Relaxed structures: Fm-3m RbF(100) on I4/mmm Rb2HgO2(001)

1 cell of RbF(100) on 1 of Rb2HgO2(001), with [01-1] along [010]; the film is strained by +3.4% and +3.4% in the plane and −1.1% along its normal. The learned potential PET-MAD placed the film on the substrate, for up to three pairs of terminations. DFT then relaxed up to 6 Å on each side of the interface, with the rest of the substrate held and the rest of the film rigid, and the same atoms of each slab alone.

The interface (7 F, 3 Hg, 6 O and 13 Rb atoms), relaxed in r2SCAN+rVV10:
29
Lattice="4.0872 0 0 0 4.0872 0 0 0 51.84" pbc="T T F"
Rb 2.05 2.052 6.801
O 0.009 0.011 7.302
Hg 0.004 0.006 9.272
O 0 0 11.24
Rb 2.044 2.044 11.643
Rb 0 0 14.001
O 2.044 2.044 14.404
Hg 2.044 2.044 16.388
O 2.044 2.044 18.372
Rb 0 0 18.774
Rb 2.044 2.044 21.133
O 0 0 21.557
Hg 0.003 0.004 23.523
O 0.005 0.007 25.491
Rb 2.048 2.05 25.797
Rb 0.005 0.002 28.381
F 2.049 2.046 28.481
Rb 2.032 2.04 31.202
F 4.077 4.085 31.185
F 2.048 2.023 33.961
Rb 0.004 4.066 33.961
Rb 2.048 2.023 36.724
F 0.004 4.066 36.724
F 2.048 2.023 39.486
Rb 0.004 4.066 39.486
Rb 2.058 2.032 42.249
F 0 4.069 42.279
F 2.048 2.022 44.97
Rb 0.004 4.067 45.016

The strained slab of Fm-3m RbF(100) alone (7 F and 7 Rb atoms), relaxed in r2SCAN+rVV10:
14
Lattice="4.0872 0 0 0 4.0872 0 0 0 30.24" pbc="T T F"
Rb 0.01 4.053 6.826
F 2.054 2.01 6.874
Rb 2.054 2.009 9.599
F 0.009 4.054 9.569
F 2.055 2.008 12.359
Rb 0.011 4.051 12.359
Rb 2.055 2.008 15.122
F 0.011 4.051 15.122
F 2.055 2.008 17.884
Rb 0.011 4.051 17.884
Rb 2.065 2.017 20.647
F 0.007 4.054 20.677
F 2.054 2.007 23.368
Rb 0.011 4.052 23.414
